Relaxed surfaces of AcAsSe (Pnma)

Miller indices refer to the conventional cell with roughly a = 6.1 Å, b = 6.1 Å, c = 18.6 Å. A slab's termination, or an adsorbate's site, needn't be the most stable one. Unless it was free, the lattice is the bulk crystal's, which may come from another functional.

A (001) slab (8 Ac, 8 As and 8 Se atoms), relaxed in r2SCAN:
24
Lattice="6.0574 0 0 0 6.1155 0 0 0 32.0906" pbc="T T F"
Se 1.514 0.052 7.861
Se 4.543 3.107 7.941
Ac 4.543 0.058 8.671
Ac 1.514 3.113 8.911
As 3.281 4.911 11.359
As 5.805 4.911 11.359
As 0.248 1.23 11.46
As 2.78 1.23 11.46
Ac 4.543 2.99 13.953
Ac 1.514 6.037 14.134
Se 1.514 2.999 14.769
Se 4.543 6.056 14.916
Se 4.543 2.998 17.175
Se 1.514 6.057 17.321
Ac 1.514 2.979 17.957
Ac 4.543 6.048 18.137
As 0.248 4.287 20.631
As 2.78 4.287 20.631
As 3.281 1.853 20.731
As 5.805 1.853 20.731
Ac 1.514 0.055 23.18
Ac 4.543 3.115 23.42
Se 4.543 0.049 24.149
Se 1.514 3.11 24.229

A (101) slab (16 Ac, 16 As and 16 Se atoms), relaxed in r2SCAN:
48
Lattice="6.0574 0 0 0 19.5328 0 0 0 25.9673" pbc="T T F"
Se 1.514 13.5 8.033
Se 4.543 3.755 8.13
Ac 4.543 14.16 8.255
Ac 1.514 4.442 8.363
Se 4.543 11.187 8.886
Se 1.514 1.478 9.015
As 3.275 7.426 8.962
As 5.811 7.426 8.962
As 3.292 17.269 8.963
As 5.794 17.269 8.963
Ac 1.514 10.416 9.105
Ac 4.543 0.726 9.233
Ac 1.514 15.043 10.88
Ac 4.543 5.329 11.037
As 0.253 8.278 11.224
As 2.776 8.278 11.224
Se 4.543 14.257 11.23
Se 1.514 4.558 11.338
As 0.244 17.965 11.279
As 2.784 17.965 11.279
Se 1.514 11.962 11.799
Se 4.543 2.243 11.917
Ac 4.543 11.132 12.062
Ac 1.514 1.43 12.192
Ac 4.543 16.188 13.775
Ac 1.514 6.487 13.905
Se 1.514 15.375 14.051
Se 4.543 5.656 14.168
Se 4.543 13.06 14.629
Se 1.514 3.361 14.738
As 3.281 9.34 14.744
As 5.805 9.34 14.744
As 3.273 19.186 14.688
As 5.813 19.186 14.688
Ac 1.514 12.289 14.93
Ac 4.543 2.575 15.088
Ac 1.514 16.892 16.734
Ac 4.543 7.202 16.863
As 0.263 0.349 17.005
As 2.765 0.349 17.005
As 0.246 10.192 17.005
As 2.782 10.192 17.005
Se 4.543 16.14 16.952
Se 1.514 6.431 17.081
Ac 4.543 13.176 17.604
Ac 1.514 3.458 17.713
Se 1.514 13.863 17.837
Se 4.543 4.118 17.935

A (100) slab (16 Ac, 16 As and 16 Se atoms), relaxed in r2SCAN:
48
Lattice="6.0574 0 0 0 18.5508 0 0 0 27.4125" pbc="T T F"
As 3.285 0.014 8.05
As 5.801 0.014 8.05
Se 1.514 12.542 8.917
Se 4.543 5.993 9.03
Se 4.543 15.03 9.037
Ac 1.514 15.898 9
Ac 4.543 2.698 9.153
Se 1.514 3.521 9.171
Ac 4.543 12.061 9.302
Ac 1.514 6.494 9.43
As 0.244 18.508 10.455
As 2.785 18.508 10.455
As 3.281 9.232 10.938
As 5.805 9.232 10.938
Ac 4.543 16.054 12.025
Ac 1.514 11.997 12.117
Se 1.514 15.175 12.068
Ac 1.514 2.508 12.171
Se 4.543 3.374 12.201
Se 4.543 12.801 12.192
Se 1.514 5.763 12.32
Ac 4.543 6.558 12.289
As 0.247 9.318 13.374
As 2.781 9.318 13.374
As 3.276 0.042 14.039
As 5.81 0.042 14.039
Se 4.543 15.038 15.093
Ac 1.514 15.834 15.124
Se 1.514 3.525 15.221
Ac 4.543 11.784 15.241
Se 1.514 12.649 15.212
Ac 4.543 2.722 15.296
Se 4.543 5.9 15.344
Ac 1.514 6.778 15.387
As 0.253 18.507 16.474
As 2.776 18.507 16.474
As 3.273 9.233 16.958
As 5.813 9.233 16.958
Ac 4.543 15.769 17.983
Ac 1.514 2.785 18.111
Se 4.543 12.797 18.242
Ac 1.514 11.974 18.259
Se 1.514 5.755 18.375
Ac 4.543 6.623 18.412
Se 1.514 15.269 18.383
Se 4.543 3.267 18.496
As 0.256 9.289 19.363
As 2.772 9.289 19.363
